Relaxed crystal structures

Sc2SnO2 (I4/mmm), relaxed in r2SCAN:
{"group": "I4/mmm", "cell": {"a": 3.577, "c": 13.345}, "sites": [["Sc", "4e", 0, 0, 0.3259], ["Sn", "2a", 0, 0, 0], ["O", "4d", 0, 0.5, 0.25]]}

Sc2InO2 (I4/mmm), relaxed in r2SCAN:
{"group": "I4/mmm", "cell": {"a": 3.581, "c": 13.639}, "sites": [["Sc", "4e", 0, 0, 0.3239], ["In", "2a", 0, 0, 0], ["O", "4d", 0, 0.5, 0.25]]}

ScRh2As2 (I4/mmm), relaxed in r2SCAN:
{"group": "I4/mmm", "cell": {"a": 4.027, "c": 10.247}, "sites": [["Sc", "2a", 0, 0, 0], ["Rh", "4d", 0, 0.5, 0.25], ["As", "4e", 0, 0, 0.3837]]}

ScCo2Be2 (I4/mmm), relaxed in PBEsol:
{"group": "I4/mmm", "cell": {"a": 3.615, "c": 8.873}, "sites": [["Sc", "2a", 0, 0, 0], ["Be", "4d", 0, 0.5, 0.25], ["Co", "4e", 0, 0, 0.3771]]}
